Relaxed structures from a DFT study of the aqueous equilibrium [Fe(H2O)6]³⁺ + C3H6NO2⁻ ⇌ [Fe(C3H7NO2)(OH)(H2O)4]²⁺ + H2O; ligand, in any protonation state: L-alaninate

They can include metastable forms and fragments. Learned potentials proposed many of the starting structures.

A dissolved species (3 C, 1 Fe, 16 H, 1 N and 7 O atoms, charge +2, sextet), relaxed in B3LYP-D4 in a continuum of water:
28
pbc="F F F"
Fe -1.022 -0.288 1.66
N 2.305 0.371 -1.432
C 1.063 0.957 -2.024
C 0.767 0.313 -3.374
C -0.096 0.814 -1.035
O -1.197 1.297 -1.356
O 0.161 0.203 0.055
H 2.525 0.787 -0.517
H 2.213 -0.645 -1.29
H 1.258 2.033 -2.147
H 1.619 0.452 -4.055
H 0.567 -0.764 -3.258
H -0.116 0.791 -3.819
O -0.453 1.606 2.408
O -2.625 0.636 0.712
O -1.981 -0.792 3.142
O 0.789 -1.116 2.405
O -1.418 -2.07 0.578
H 0.693 -1.885 2.992
H -0.773 -2.299 -0.112
H -2.258 0.956 -0.172
H -1.614 -1.344 3.851
H -0.451 1.696 3.376
H 3.111 0.529 -2.052
H -3.377 0.052 0.517
H 1.45 -1.364 1.736
H -1.545 -2.874 1.11
H 0.402 1.949 2.099

A dissolved species (3 C, 1 Fe, 14 H, 1 N and 6 O atoms, charge +2, sextet), relaxed in B3LYP-D4 in a continuum of water:
25
pbc="F F F"
Fe -0.607 0.521 -0.578
N 1.194 -0.538 -0.15
C 0.926 -1.699 0.736
C 1.436 -1.455 2.157
C -0.581 -1.986 0.751
O -1.34 -1.046 0.241
O -1.033 -3.015 1.234
H 1.897 0.087 0.255
H 1.566 -0.85 -1.052
H 1.417 -2.591 0.32
H 2.524 -1.294 2.138
H 0.953 -0.573 2.604
H 1.223 -2.33 2.787
O 0.539 2.035 -1.452
O -0.745 -0.298 -2.475
O -2.38 1.524 -0.993
O -0.592 1.595 1.191
H -0.543 1.089 2.021
H 1.432 2.238 -1.122
H -0.714 0.302 -3.241
H -2.651 1.66 -1.917
H 0.042 2.329 1.268
H -1.462 -0.934 -2.642
H 0.092 2.891 -1.574
H -2.594 2.339 -0.507

A dissolved species (3 C, 1 Fe, 14 H, 1 N and 6 O atoms, charge +2, sextet), relaxed in B3LYP-D4 in a continuum of water:
25
pbc="F F F"
Fe -1.795 0.952 0.344
N 2.578 0.309 -0.219
C 1.92 -0.799 -0.977
C 2.408 -2.152 -0.468
C 0.401 -0.661 -0.894
O -0.307 -1.464 -1.51
O -0.033 0.308 -0.159
H 2.362 0.262 0.787
H 3.601 0.257 -0.322
H 2.199 -0.663 -2.032
H 3.501 -2.216 -0.567
H 2.129 -2.296 0.587
H 1.955 -2.951 -1.069
O -2.516 2.389 -0.49
O -2.99 0.246 1.851
O -0.888 2.037 1.906
O -2.66 -0.577 -0.774
H -3.256 -0.276 -1.48
H -0.699 2.969 1.701
H -3.332 -0.663 1.795
H -2.14 2.741 -1.314
H -2.74 0.41 2.777
H -1.902 -1.067 -1.209
H -0.072 1.67 2.287
H 2.277 1.235 -0.553

A dissolved species (3 C, 1 Fe, 16 H, 1 N and 7 O atoms, charge +2, sextet), relaxed in B3LYP-D4 in a continuum of water:
28
pbc="F F F"
Fe -0.451 1.435 1.001
N -0.242 -2.22 -1.69
C 0.765 -2.42 -0.602
C 2.153 -2.623 -1.2
C 0.719 -1.243 0.378
O 1.419 -1.295 1.394
O -0.064 -0.277 0.046
H -0.271 -3.041 -2.311
H -0.017 -1.398 -2.268
H 0.449 -3.317 -0.05
H 2.871 -2.82 -0.393
H 2.149 -3.487 -1.881
H 2.475 -1.727 -1.753
O -1.154 3.339 1.642
O -1.698 1.801 -0.743
O 0.595 1.126 2.478
O 1.032 2.516 -0.053
O -2.251 0.702 1.832
H -1.189 -2.078 -1.315
H -0.831 4.108 1.143
H -2.118 3.444 1.708
H -1.803 2.726 -1.02
H -1.454 1.306 -1.542
H 1.066 0.267 2.378
H 0.975 2.503 -1.024
H 1.949 2.282 0.17
H -2.153 -0.016 2.48
H -2.924 0.407 1.196

A dissolved species (3 C, 1 Fe, 16 H, 1 N and 7 O atoms, charge +2, sextet), relaxed in B3LYP-D4 in a continuum of water:
28
pbc="F F F"
Fe -1.116 -0.22 0.507
N 1.064 0.416 -2.307
C 2.112 -0.212 -1.447
C 2.826 0.859 -0.625
C 1.504 -1.296 -0.546
O 0.215 -1.291 -0.407
O 2.252 -2.103 -0.002
H 0.605 -0.277 -2.911
H 1.486 1.123 -2.922
H 2.825 -0.709 -2.121
H 3.616 0.391 -0.022
H 3.29 1.598 -1.294
H 2.123 1.373 0.047
O -0.903 1.269 -0.592
O -1.454 -1.865 1.843
O -2.699 -1.061 -0.584
O 0.252 0.444 1.968
O -2.626 0.703 1.72
H 0.315 0.884 -1.731
H -1.383 2.095 -0.42
H -1.826 -1.657 2.716
H -0.681 -2.432 2.003
H -3.301 -1.649 -0.097
H -3.259 -0.44 -1.079
H 0.07 0.202 2.892
H 0.453 1.395 1.965
H -2.33 1.493 2.203
H -3.43 0.969 1.243

A dissolved species (3 C, 1 Fe, 14 H, 1 N and 6 O atoms, charge +2, sextet), relaxed in B3LYP-D4 in a continuum of water:
25
pbc="F F F"
Fe -1.164 -1.291 0.654
N 1.472 2.061 -1.601
C 1.9 0.802 -0.921
C 2.936 1.097 0.159
C 0.674 0.098 -0.374
O 0.831 -1.027 0.208
O -0.475 0.589 -0.475
H 1.062 2.734 -0.936
H 0.769 1.886 -2.333
H 2.331 0.155 -1.7
H 3.273 0.153 0.606
H 2.507 1.733 0.949
H 3.804 1.604 -0.286
O -3.147 -0.65 0.618
O -0.946 -0.078 2.349
O -1.51 -2.06 -1.262
O -1.19 -2.884 1.532
H 2.279 2.52 -2.048
H -3.585 -0.604 -0.249
H -3.364 0.176 1.084
H -1.14 0.87 2.25
H -1.408 -0.372 3.153
H -2.118 -2.816 -1.319
H -1.784 -1.432 -1.953
H -2.008 -3.262 1.895

A dissolved species (3 C, 1 Fe, 16 H, 1 N and 7 O atoms, charge +2, sextet), relaxed in B3LYP-D4 in a continuum of water:
28
pbc="F F F"
Fe -0.857 -0.487 0.751
N 0.481 0.3 -2.512
C 1.802 0.259 -1.816
C 2.165 1.65 -1.299
C 1.791 -0.772 -0.68
O 0.631 -1.186 -0.274
O 2.859 -1.151 -0.211
H 0.232 -0.615 -2.909
H 0.511 0.97 -3.292
H 2.544 -0.075 -2.555
H 2.207 2.362 -2.137
H 1.425 2.002 -0.565
H 3.152 1.617 -0.821
O -1.373 0.754 -0.541
O -0.372 -1.874 2.313
O -2.157 -2.006 0.113
O 0.362 0.86 1.822
O -2.409 0.072 2.125
H -0.295 0.588 -1.859
H -2.1 1.375 -0.38
H -0.691 -1.662 3.206
H 0.572 -2.087 2.404
H -2.439 -2.652 0.783
H -2.961 -1.723 -0.355
H 0.414 0.74 2.785
H 0.187 1.804 1.67
H -2.366 0.991 2.438
H -3.315 -0.054 1.795

A dissolved species (3 C, 1 Fe, 16 H, 1 N and 7 O atoms, charge +2, sextet), relaxed in B3LYP-D4 in a continuum of water:
28
pbc="F F F"
Fe 0.545 -0.551 -1.8
N -1.813 0.45 2.018
C -0.535 1.224 2.092
C 0.258 0.814 3.329
C 0.263 1.028 0.801
O -0.196 0.172 -0.026
O 1.299 1.702 0.652
H -1.638 -0.563 1.947
H -2.376 0.719 1.199
H -0.819 2.285 2.152
H 1.166 1.427 3.398
H 0.547 -0.246 3.274
H -0.345 0.978 4.235
O 2.106 0.813 -1.655
O 1.603 -1.906 -0.556
O 1.128 -1.301 -3.37
O -1.157 -1.824 -1.682
O -0.618 0.967 -2.704
H 1.791 -2.778 -0.942
H -1.862 -1.518 -1.086
H -1.373 1.29 -2.184
H 0.775 -2.131 -3.728
H 2.994 0.419 -1.662
H 1.984 1.265 -0.762
H -1.592 -2.043 -2.524
H -2.384 0.613 2.858
H 1.209 -2.072 0.317
H -0.961 0.768 -3.591

A dissolved species (3 C, 1 Fe, 14 H, 1 N and 6 O atoms, charge +2, sextet), relaxed in B3LYP-D4 in a continuum of water:
25
pbc="F F F"
Fe 1.252 1.25 0.576
N -2.076 -2.147 -0.26
C -0.721 -1.959 -0.861
C -0.814 -1.867 -2.381
C -0.074 -0.735 -0.244
O -0.677 -0.007 0.578
O 1.121 -0.444 -0.588
H -2.51 -3.009 -0.619
H -2.035 -2.222 0.766
H -0.122 -2.833 -0.566
H -1.289 -2.774 -2.781
H -1.398 -0.985 -2.684
H 0.197 -1.786 -2.802
O 1.74 0.091 2.251
O 2.93 1.873 0.253
O 0.424 2.612 1.921
O 0.276 2.345 -0.921
H -2.705 -1.363 -0.487
H 2.424 0.449 2.843
H 1.01 -0.209 2.82
H 3.275 2.67 0.688
H 0.228 2.291 2.818
H -0.359 3.109 1.627
H -0.694 2.401 -0.873
H 0.598 3.25 -1.074

A dissolved species (3 C, 1 Fe, 14 H, 1 N and 6 O atoms, charge +2, sextet), relaxed in B3LYP-D4 in a continuum of water:
25
pbc="F F F"
Fe -0.313 0.833 -0.48
N 0.938 -0.522 0.583
C 0.342 -1.878 0.543
C 0.74 -2.744 1.73
C -1.175 -1.736 0.361
O -1.956 -2.641 0.613
O -1.561 -0.583 -0.136
H 1.894 -0.534 0.217
H 0.995 -0.183 1.551
H 0.687 -2.349 -0.393
H 0.301 -3.747 1.632
H 1.834 -2.848 1.767
H 0.391 -2.296 2.674
O 1.321 2.127 -0.618
O -1.542 2.1 -1.578
O 0.289 0.03 -2.292
O -0.896 1.856 1.219
H 1.122 3.029 -0.925
H 1.924 2.224 0.14
H -1.342 2.274 -2.514
H -1.846 2.937 -1.187
H -0.374 -0.453 -2.816
H 0.776 0.604 -2.91
H -1.791 1.681 1.559
H -0.759 2.819 1.258

A dissolved species (3 C, 1 Fe, 16 H, 1 N and 7 O atoms, charge +2, sextet), relaxed in B3LYP-D4 in a continuum of water:
28
pbc="F F F"
Fe -0.799 0.325 0.909
N 1.534 -1.842 -0.793
C 2.007 -0.585 -1.448
C 1.237 -0.349 -2.747
C 1.874 0.612 -0.497
O 2.498 1.639 -0.746
O 1.095 0.467 0.53
H 2.072 -2.052 0.057
H 1.652 -2.64 -1.431
H 3.076 -0.718 -1.661
H 0.164 -0.215 -2.549
H 1.623 0.553 -3.24
H 1.375 -1.204 -3.424
O -0.513 -0.477 2.833
O -1.338 1.469 -0.774
O -0.709 2.233 1.883
O -2.862 0.465 1.483
O -1.017 -1.328 0.075
H -0.019 0.071 3.467
H -0.113 -1.363 2.864
H -1.702 2.353 -0.6
H -1.934 1.042 -1.413
H 0.159 2.491 2.235
H -1.354 2.407 2.589
H -3.495 0.447 0.745
H -3.152 -0.23 2.099
H -1.873 -1.784 0.078
H 0.516 -1.786 -0.523

A dissolved species with 12 outer waters (3 C, 1 Fe, 40 H, 1 N and 19 O atoms, charge +2, sextet), relaxed in B3LYP-D4 in a continuum of water:
64
pbc="F F F"
Fe -1.264 0.771 0.525
N 1.989 0.866 -2.713
C 0.895 1.756 -3.186
C 0.305 1.224 -4.49
C -0.172 1.903 -2.097
O -1.169 2.605 -2.356
O 0.027 1.275 -1.006
H 2.472 1.256 -1.871
H 1.625 -0.08 -2.455
H 1.336 2.752 -3.35
H 1.094 1.132 -5.251
H -0.159 0.238 -4.334
H -0.459 1.919 -4.864
O -0.918 2.703 1.205
O -2.849 1.559 -0.614
O -2.503 0.312 1.867
O 0.325 0.013 1.639
O -1.348 -1.061 -0.525
H 0.049 -0.827 2.137
H -0.485 -1.297 -0.978
H -2.391 2.075 -1.335
H -2.144 -0.068 2.684
H -1.116 2.813 2.177
H 2.695 0.748 -3.448
H -3.36 0.84 -1.065
H 1.156 -0.24 1.143
H -1.605 -1.842 0.035
H 0.024 2.993 1.103
O 1.745 3.29 1.275
H 1.994 4.216 1.417
H 1.782 2.859 2.164
O -2.281 -3.025 1.076
H -2.419 -3.926 0.748
H -3.177 -2.599 1.124
O -1.134 2.953 3.868
H -1.771 2.343 4.271
H -0.256 2.517 3.974
O 2.576 -0.703 0.41
H 2.992 0.159 0.157
H 3.196 -1.154 1.001
O 1.323 -4.052 -2.831
H 1.033 -4.794 -2.278
H 2.237 -4.272 -3.072
O -4.462 -1.408 1.086
H -3.83 -0.714 1.406
H -4.508 -1.244 0.124
O 1.001 -1.593 -1.651
H 1.159 -2.487 -2.039
H 1.634 -1.482 -0.905
O 3.29 1.787 -0.385
H 2.782 2.398 0.208
H 4.196 2.128 -0.42
O -0.355 -2.174 2.88
H -1.043 -2.573 2.301
H 0.447 -2.736 2.767
O 1.329 1.775 3.511
H 1.002 1.051 2.925
H 1.969 1.37 4.115
O 2.016 -3.552 2.471
H 1.913 -4.48 2.211
H 2.573 -3.585 3.266
O -3.887 -0.723 -1.638
H -4.149 -0.86 -2.561
H -2.966 -1.048 -1.557
